Relaxed structures: P63/mmc Zr(0001) on R-3 Zn2SiO4(12-3-1)

14 cells of Zr(0001) on 1 of Zn2SiO4(12-3-1), with [5-4-10] along [1-10-1]; the film is strained by +2.4% and −2.4% in the plane and −0.1% along its normal. The learned potential PET-MAD placed the film on the substrate, for up to three pairs of terminations. DFT then relaxed up to 6 Å on each side of the interface, with the rest of the substrate held and the rest of the film rigid, and the same atoms of each slab alone.

The interface (O120Si30Zn60Zr70), relaxed in r2SCAN+rVV10:
280
Lattice="8.6096 0 0 0.6978 14.738 0 0 0 46.08" pbc="T T F"
O 2.318 1.821 7.138
O 5.362 5.875 7.316
O 8.661 11.703 7.285
O 5.984 11.334 7.371
Zn 1.699 0.217 7.621
Zn 4.956 4.077 7.604
Zn 5.819 9.607 7.613
O 5.978 2.651 8.116
Si 7.329 11.87 8.143
O 0.575 3.594 8.183
O 3.714 13.456 8.174
Si 1.982 2.853 8.348
Zn 1.179 10.652 8.297
O 3.21 3.927 8.448
O 6.193 8.142 8.534
O 1.234 8.832 8.462
O 7.04 13.418 8.592
Zn 5.353 14.205 8.631
Si 5.81 6.529 8.691
Zn 8.803 5.248 8.79
O 1.387 13.931 8.84
O 7.107 5.812 9.377
Si 2.686 13.111 9.421
O 1.545 6.412 9.47
Si 5.905 2.159 9.627
O 7.536 10.989 9.568
O 2.337 11.543 9.63
Zn 8.333 14.374 9.684
O 4.769 0.976 9.778
O 1.854 1.972 9.775
Zn 3.112 5.307 9.774
O 4.646 6.472 9.836
Si 1.341 7.99 9.812
O 7.321 1.465 10.056
Zn 7.091 9.146 10.083
O 5.602 3.362 10.734
O 8.559 8.138 10.691
Zn 3.125 0.973 10.813
O 2.568 8.534 10.768
O 3.314 13.795 10.758
Zn 0.271 2.197 10.88
Zn 6.905 4.761 11.039
Zn 4.319 7.805 11.173
Zn 2.422 10.401 11.247
O 5.615 9.268 11.351
Zn 8.03 11.657 11.353
O 8.624 13.494 11.402
O 8.709 4.061 11.496
O 2.739 4.499 11.499
Zn 4.262 3.505 12.176
O 0.776 10.611 12.268
O 3.904 11.126 12.252
Si 1.364 4.668 12.352
O 6.593 6.13 12.37
Zn 8.136 7.305 12.39
O 0.324 0.999 12.521
O 3.682 1.689 12.52
Si 5.323 10.367 12.528
O 6.497 11.494 12.545
Zn 3.538 13.008 12.521
O 1.096 6.221 12.752
Si 9.188 14.179 12.768
O 4.148 6.926 12.879
O 1.824 13.317 13.371
Si 5.394 6.064 13.482
O 4.877 14.022 13.498
O 1.593 3.816 13.73
O 4.951 4.506 13.729
Zn 2.435 7.235 13.729
O 8.085 8.749 13.705
Si 0.649 9.876 13.723
Zn 6.459 12.935 13.849
Si 3.905 0.837 13.9
O 7.998 14.112 13.891
O 2.076 9.121 13.996
O 5.185 9.643 13.982
Zn 1.02 1.995 14.056
O 5.172 1.456 14.735
O 2.526 0.986 14.758
O 5.956 6.732 14.856
Zn 6.537 8.586 14.882
O 8.985 10.987 14.895
Zn 3.558 9.816 15.031
Zn 1.681 12.431 15.096
Zn 6.928 0.709 15.244
Zn 5.052 3.324 15.308
O 8.234 2.154 15.444
Zn 2.073 4.554 15.457
O 2.654 6.408 15.483
O 3.438 11.684 15.604
O 6.083 12.154 15.582
O 6.533 4.019 16.343
Zn 7.589 11.145 16.283
O 3.425 3.498 16.357
Si 4.704 12.303 16.439
O 1.309 13.766 16.449
Zn 2.15 0.206 16.491
Si 7.96 3.265 16.617
O 0.525 4.391 16.634
Zn 6.175 5.905 16.61
O 3.659 8.634 16.611
O 7.017 9.324 16.609
O 4.431 13.857 16.841
Si 3.216 7.076 16.857
O 7.483 14.561 16.968
O 4.462 6.215 17.46
O 7.514 6.919 17.587
Si 8.729 13.7 17.571
Zn 5.072 0.132 17.818
O 2.112 1.646 17.794
Si 3.287 2.773 17.812
O 4.928 11.451 17.819
O 8.286 12.142 17.818
Zn 0.487 5.832 17.938
O 2.026 7.01 17.98
Si 7.24 8.472 17.989
O 4.713 2.018 18.085
O 7.822 2.54 18.071
Zn 4.356 9.63 18.145
O 5.862 8.621 18.847
O 8.507 9.091 18.824
O 0.681 14.367 18.945
Zn 0.564 1.484 18.972
O 3.013 3.884 18.985
Zn 6.195 2.713 19.121
Zn 4.319 5.329 19.185
Zn 1.654 8.344 19.333
Zn 8.387 10.96 19.397
O 2.96 9.789 19.533
Zn 5.408 12.189 19.546
O 5.989 14.043 19.573
O 6.075 4.581 19.694
O 8.72 5.052 19.671
Zn 1.617 4.043 20.373
O 6.76 11.133 20.447
O 1.259 11.655 20.432
Si 7.341 5.201 20.528
O 3.947 6.663 20.538
Zn 5.486 7.841 20.58
O 6.296 1.531 20.7
O 1.044 2.221 20.698
Si 2.686 10.9 20.706
O 3.86 12.027 20.723
Zn 0.9 13.54 20.699
O 7.068 6.754 20.93
Si 6.551 14.711 20.946
O 1.511 7.458 21.057
O 7.797 13.85 21.55
Si 2.757 6.597 21.661
O 2.24 14.554 21.676
O 7.564 4.365 21.941
O 2.301 5.037 21.934
Zn 8.399 7.757 21.865
O 5.414 9.282 21.888
Si 6.602 10.392 21.881
O 8.026 9.625 22.043
Zn 3.839 13.475 22.009
Si 1.266 1.375 22.061
O 5.365 14.667 22.095
O 2.583 10.139 22.151
Zn 6.934 2.552 22.255
O 8.48 1.539 22.879
O 2.498 2.039 22.91
O 3.397 7.23 23.009
Zn 0.883 10.374 23.026
Zn 3.911 9.087 23.13
O 6.343 11.484 23.079
Zn 7.555 13.001 23.305
Zn 4.21 1.267 23.451
Zn 2.405 3.884 23.537
O 0.748 12.245 23.55
O 8.552 6.945 23.604
O 3.45 12.523 23.644
O 5.631 2.604 23.74
Zn 8.055 5.08 23.718
Zn 4.896 11.495 24.436
Zn 8.257 0.638 24.519
Si 2.043 12.651 24.453
O 3.936 4.422 24.609
Zn 3.571 6.315 24.724
O 0.66 9.38 24.652
O 7.244 14.435 24.674
O 0.938 4.247 24.835
Si 5.377 3.705 24.934
O 6.569 4.819 24.946
Si 0.488 7.786 24.889
O 4.584 9.627 24.935
O 1.853 14.177 24.969
O 4.014 0.576 25.275
O 1.926 7.165 25.33
O 2.209 11.592 25.695
Si 5.96 14.337 25.674
O 0.148 1.921 25.848
O 5.513 12.776 25.756
O 4.77 7.158 25.95
O 8.032 7.592 26.096
Si 0.793 3.355 26.184
Zn 8.953 10.63 26.194
Si 4.689 8.726 26.294
O 5.304 2.982 26.424
Zn 6.687 6.101 26.493
Zn 3.054 14.278 26.591
Zn 6.759 11.607 26.873
Zn 8.606 0.326 27.137
O 2.202 3.147 27.103
Zn 1.83 6.583 27.121
O 5.435 0.076 27.259
O 5.997 8.867 27.289
O 8.414 3.898 27.429
O 3.569 9.283 27.427
Zr 3.91 1.684 27.57
Zr 2.722 11.341 27.703
Zr 7.983 8.558 28.087
Zr 6.331 3.551 28.311
Zr 5.051 13.121 28.605
Zr 3.077 4.67 28.693
Zr 8.464 11.726 28.838
Zr 0.815 2.431 28.874
Zr 8.648 5.629 28.912
Zr 5.573 6.659 28.91
Zr 6.647 0.397 29.031
Zr 5.282 10.027 28.957
Zr 2.388 8.336 29.07
Zr 2.11 14.036 29.1
Zr 4.463 2.756 30.661
Zr 3.283 12.124 31.012
Zr 6.779 8.301 31.136
Zr 6.907 5.036 31.245
Zr 7.508 2.029 31.325
Zr 1.469 4.074 31.313
Zr 3.919 6.069 31.312
Zr 0.72 10.245 31.301
Zr 6.318 11.584 31.286
Zr 5.475 14.521 31.338
Zr 1.956 0.971 31.4
Zr 0.975 7.195 31.43
Zr 8.739 13.502 31.385
Zr 3.736 9.151 31.493
Zr 6.763 0.258 33.857
Zr 3.738 1.31 33.857
Zr 0.713 2.363 33.857
Zr 6.298 3.416 33.857
Zr 3.273 4.469 33.857
Zr 8.857 5.521 33.857
Zr 5.832 6.574 33.857
Zr 2.807 7.627 33.857
Zr 8.392 8.68 33.857
Zr 5.367 9.732 33.857
Zr 2.342 10.785 33.857
Zr 7.926 11.838 33.857
Zr 4.901 12.89 33.857
Zr 1.876 13.943 33.857
Zr 1.93 0.906 36.461
Zr 7.514 1.958 36.461
Zr 4.489 3.011 36.461
Zr 1.465 4.064 36.461
Zr 7.049 5.117 36.461
Zr 4.024 6.169 36.461
Zr 0.999 7.222 36.461
Zr 6.584 8.275 36.461
Zr 3.559 9.328 36.461
Zr 0.534 10.38 36.461
Zr 6.118 11.433 36.461
Zr 3.093 12.486 36.461
Zr 8.678 13.538 36.461
Zr 5.653 14.591 36.461
Zr 6.746 0.278 38.884
Zr 3.721 1.33 38.884
Zr 0.696 2.383 38.884
Zr 6.281 3.436 38.884
Zr 3.256 4.488 38.884
Zr 8.841 5.541 38.884
Zr 5.816 6.594 38.884
Zr 2.791 7.646 38.884
Zr 8.375 8.699 38.884
Zr 5.35 9.752 38.884
Zr 2.325 10.805 38.884
Zr 7.91 11.857 38.884
Zr 4.885 12.91 38.884
Zr 1.86 13.963 38.884

The strained slab of P63/mmc Zr(0001) alone (Zr70), relaxed in r2SCAN+rVV10:
70
Lattice="8.6096 0 0 0.6978 14.738 0 0 0 24" pbc="T T F"
Zr 6.721 0.187 6.972
Zr 3.689 1.248 6.976
Zr 0.672 2.289 6.972
Zr 6.252 3.353 6.977
Zr 3.233 4.397 6.971
Zr 8.811 5.458 6.975
Zr 5.793 6.502 6.971
Zr 2.76 7.561 6.978
Zr 8.352 8.605 6.973
Zr 5.325 9.671 6.978
Zr 2.301 10.716 6.972
Zr 7.878 11.774 6.975
Zr 4.858 12.817 6.973
Zr 1.83 13.88 6.976
Zr 1.912 0.826 9.395
Zr 7.498 1.876 9.389
Zr 4.472 2.93 9.393
Zr 1.448 3.981 9.385
Zr 7.034 5.036 9.393
Zr 4.01 6.087 9.389
Zr 0.983 7.141 9.396
Zr 6.567 8.191 9.389
Zr 3.542 9.248 9.391
Zr 0.515 10.299 9.387
Zr 6.102 11.355 9.396
Zr 3.075 12.404 9.391
Zr 8.659 13.457 9.392
Zr 5.634 14.51 9.387
Zr 6.734 0.194 12.003
Zr 3.709 1.246 12.003
Zr 0.684 2.299 12.003
Zr 6.269 3.352 12.003
Zr 3.244 4.404 12.003
Zr 8.828 5.457 12.003
Zr 5.803 6.51 12.003
Zr 2.778 7.562 12.003
Zr 8.363 8.615 12.003
Zr 5.338 9.668 12.003
Zr 2.313 10.721 12.003
Zr 7.897 11.773 12.003
Zr 4.872 12.826 12.003
Zr 1.847 13.879 12.003
Zr 1.901 0.842 14.607
Zr 7.485 1.894 14.607
Zr 4.46 2.947 14.607
Zr 1.435 4 14.607
Zr 7.02 5.052 14.607
Zr 3.995 6.105 14.607
Zr 0.97 7.158 14.607
Zr 6.555 8.21 14.607
Zr 3.53 9.263 14.607
Zr 0.504 10.316 14.607
Zr 6.089 11.369 14.607
Zr 3.064 12.421 14.607
Zr 8.649 13.474 14.607
Zr 5.624 14.527 14.607
Zr 6.717 0.213 17.03
Zr 3.692 1.266 17.03
Zr 0.667 2.319 17.03
Zr 6.252 3.371 17.03
Zr 3.227 4.424 17.03
Zr 8.812 5.477 17.03
Zr 5.787 6.529 17.03
Zr 2.761 7.582 17.03
Zr 8.346 8.635 17.03
Zr 5.321 9.688 17.03
Zr 2.296 10.74 17.03
Zr 7.881 11.793 17.03
Zr 4.856 12.846 17.03
Zr 1.831 13.899 17.03
